Relaxed crystal structures

RbCrTiO4 (P21/m), relaxed in r2SCAN:
{"group": "P2_1/m", "cell": {"a": 5.098, "b": 5.926, "c": 6.836, "beta": 103.32}, "sites": [["Rb", "2e", 0.6973, 0.25, 0.499], ["Ti", "2a", 0, 0, 0], ["Cr", "2e", 0.4975, 0.25, -0.0046], ["O", "4f", 0.3753, 0.0016, 0.1527], ["O", "2e", 0.884, 0.25, 0.1503], ["O", "2e", 0.1133, 0.25, 0.845]]}

RbLa2Ti2TaO10 (P21/c), relaxed in r2SCAN:
{"group": "P2_1/c", "cell": {"a": 15.84, "b": 5.396, "c": 5.382, "beta": 89.75}, "sites": [["Rb", "2d", 0.5, 0.5, 0], ["Ta", "2a", 0, 0, 0], ["La", "4e", 0.1644, 0.4956, 0.0045], ["Ti", "4e", 0.2988, -0.0006, 0.0023], ["O", "4e", -0.0128, 0.181, 0.3189], ["O", "4e", 0.1228, 0.0399, 0.0075], ["O", "4e", 0.2626, 0.2516, 0.2512], ["O", "4e", 0.2561, 0.7508, 0.2536], ["O", "4e", 0.404, -0.0099, 0.0012]]}

RbY2Ti2TaO10 (P21/c), relaxed in r2SCAN:
{"group": "P2_1/c", "cell": {"a": 15.788, "b": 5.308, "c": 5.314, "beta": 86.75}, "sites": [["Rb", "2d", 0.5, 0.5, 0], ["Ta", "2a", 0, 0, 0], ["Y", "4e", 0.1704, 0.4854, 0.0685], ["Ti", "4e", 0.2965, -0.0049, 0.0348], ["O", "4e", -0.0347, 0.1805, 0.3193], ["O", "4e", 0.1172, 0.1051, 0.0036], ["O", "4e", 0.264, 0.2507, 0.2859], ["O", "4e", 0.2463, 0.7552, 0.2986], ["O", "4e", 0.4022, -0.0287, 0.0171]]}

RbAlTh2Ti2O10 (P21/c), relaxed in PBEsol:
{"group": "P2_1/c", "cell": {"a": 15.048, "b": 5.325, "c": 5.286, "beta": 90.44}, "sites": [["Rb", "2d", 0.5, 0.5, 0], ["Al", "2a", 0, 0, 0], ["Th", "4e", 0.1399, 0.4966, -0.0184], ["Ti", "4e", 0.2876, 0.0006, -0.0067], ["O", "4e", -0.0236, 0.2026, 0.2974], ["O", "4e", 0.1187, 0.0709, 0.0137], ["O", "4e", 0.2542, 0.2547, 0.2393], ["O", "4e", 0.2369, 0.7488, 0.2417], ["O", "4e", 0.3985, -0.0237, -0.0029]]}

RbAlTh2Ti2O10 (P21/c), relaxed in r2SCAN:
{"group": "P2_1/c", "cell": {"a": 15.136, "b": 5.347, "c": 5.312, "beta": 90.42}, "sites": [["Rb", "2d", 0.5, 0.5, 0], ["Al", "2a", 0, 0, 0], ["Th", "4e", 0.1399, 0.4973, -0.0171], ["Ti", "4e", 0.2882, 0.0012, -0.0062], ["O", "4e", -0.0243, 0.2058, 0.2938], ["O", "4e", 0.1176, 0.0732, 0.0138], ["O", "4e", 0.2547, 0.2546, 0.2399], ["O", "4e", 0.2373, 0.7493, 0.2427], ["O", "4e", 0.3982, -0.0232, -0.0026]]}

CsAlTh2Ti2O10 (P21/c), relaxed in r2SCAN:
{"group": "P2_1/c", "cell": {"a": 15.378, "b": 5.367, "c": 5.335, "beta": 90.44}, "sites": [["Cs", "2d", 0.5, 0.5, 0], ["Al", "2a", 0, 0, 0], ["Th", "4e", 0.1373, 0.4971, -0.0182], ["Ti", "4e", 0.2822, 0.0019, -0.0064], ["O", "4e", -0.0241, 0.2058, 0.2939], ["O", "4e", 0.1154, 0.0741, 0.0147], ["O", "4e", 0.2498, 0.2546, 0.24], ["O", "4e", 0.2327, 0.7491, 0.2424], ["O", "4e", 0.3905, -0.0207, -0.0026]]}

RbCa2Th2Ti4VO16 (P21/c), relaxed in r2SCAN:
{"group": "P2_1/c", "cell": {"a": 22.959, "b": 5.377, "c": 5.384, "beta": 89.96}, "sites": [["Rb", "2d", 0.5, 0.5, 0], ["V", "2a", 0, 0, 0], ["Ca", "4e", 0.0768, 0.5061, -0.0413], ["Th", "4e", 0.2648, 0.5048, 0.015], ["Ti", "4e", 0.1656, -0.001, -0.0153], ["Ti", "4e", 0.361, -0.0011, 0.002], ["O", "4e", -0.0122, 0.2119, 0.2879], ["O", "4e", 0.0878, 0.0734, 0.0123], ["O", "4e", 0.1896, 0.2038, 0.2794], ["O", "4e", 0.1592, 0.8112, 0.673], ["O", "4e", 0.2511, -0.0746, -0.0269], ["O", "4e", 0.3278, 0.2465, 0.2539], ["O", "4e", 0.3405, 0.7514, 0.2509], ["O", "4e", 0.4334, 0.0266, 0.0009]]}

RbSr2Th2Ti4VO16 (P21/c), relaxed in r2SCAN:
{"group": "P2_1/c", "cell": {"a": 23.013, "b": 5.435, "c": 5.419, "beta": 89.74}, "sites": [["Rb", "2d", 0.5, 0.5, 0], ["V", "2a", 0, 0, 0], ["Sr", "4e", 0.0792, 0.5003, -0.0021], ["Th", "4e", 0.2677, 0.5092, 0.0195], ["Ti", "4e", 0.171, -0.0049, 0.0004], ["Ti", "4e", 0.3616, 0.0005, 0.0049], ["O", "4e", -0.0038, 0.2517, 0.2483], ["O", "4e", 0.0908, 0.0282, 0.0019], ["O", "4e", 0.189, 0.1996, 0.2917], ["O", "4e", 0.1709, 0.8115, 0.6808], ["O", "4e", 0.2561, -0.0613, -0.0189], ["O", "4e", 0.3298, 0.2479, 0.2551], ["O", "4e", 0.3418, 0.7529, 0.255], ["O", "4e", 0.4338, 0.0276, 0.0019]]}

RbCa2Th2Ti4VO16 (P-1), relaxed in r2SCAN:
{"group": "P-1", "cell": {"a": 22.731, "b": 5.397, "c": 5.414, "alpha": 90.37, "beta": 89.63, "gamma": 89.9}, "sites": [["Rb", "1e", 0.5, 0.5, 0], ["Rb", "1f", 0.5, 0, 0.5], ["Ti", "1a", 0, 0, 0], ["Ti", "1g", 0, 0.5, 0.5], ["Ca", "2i", 0.0831, 0.5076, -0.0451], ["Ca", "2i", 0.0835, -0.0117, 0.452], ["Th", "2i", 0.2633, 0.5051, 0.0159], ["Th", "2i", 0.2633, -0.0012, 0.5211], ["V", "2i", 0.1663, -0.0006, -0.0097], ["Ti", "2i", 0.1661, 0.5025, 0.4879], ["Ti", "2i", 0.3599, -0.0013, 0.0044], ["Ti", "2i", 0.3599, 0.5026, 0.5021], ["O", "2i", -0.0146, 0.2114, 0.2897], ["O", "2i", -0.0144, 0.2915, 0.7878], ["O", "2i", 0.0834, 0.0811, 0.0193], ["O", "2i", 0.0841, 0.414, 0.5193], ["O", "2i", 0.187, 0.199, 0.2923], ["O", "2i", 0.1891, 0.3004, 0.7846], ["O", "2i", 0.1556, 0.7953, 0.6919], ["O", "2i", 0.1563, 0.6865, 0.1955], ["O", "2i", 0.2498, -0.0744, -0.0252], ["O", "2i", 0.2502, 0.5753, 0.4784], ["O", "2i", 0.3261, 0.2472, 0.2559], ["O", "2i", 0.3271, 0.2544, 0.7557], ["O", "2i", 0.3396, 0.7528, 0.2531], ["O", "2i", 0.3398, 0.7489, 0.7532], ["O", "2i", 0.433, 0.0272, 0.002], ["O", "2i", 0.4329, 0.4732, 0.498]]}

RbCa2Th2Ti4VO16 (C2/c), relaxed in r2SCAN:
{"group": "C2/c", "cell": {"a": 46.244, "b": 5.376, "c": 5.384, "beta": 96.64}, "sites": [["Rb", "4e", 0, 0.2486, 0.25], ["Ca", "8f", 0.2116, 0.2438, 0.5031], ["Th", "8f", 0.1176, 0.2452, 0.3526], ["Ti", "8f", 0.0695, 0.2488, 0.8177], ["Ti", "8f", 0.1672, 0.2489, 0.9326], ["V", "4c", 0.25, 0.25, 0], ["O", "8f", 0.0333, 0.2754, 0.7827], ["O", "8f", 0.0798, 0.0014, 0.579], ["O", "8f", 0.0861, 0.4965, 0.5823], ["O", "8f", 0.1245, 0.1753, 0.9016], ["O", "8f", 0.1552, 0.4537, 0.6258], ["O", "8f", 0.1704, 0.0612, 0.2476], ["O", "8f", 0.2061, 0.3234, 0.9439], ["O", "8f", 0.2439, 0.0382, 0.2819]]}
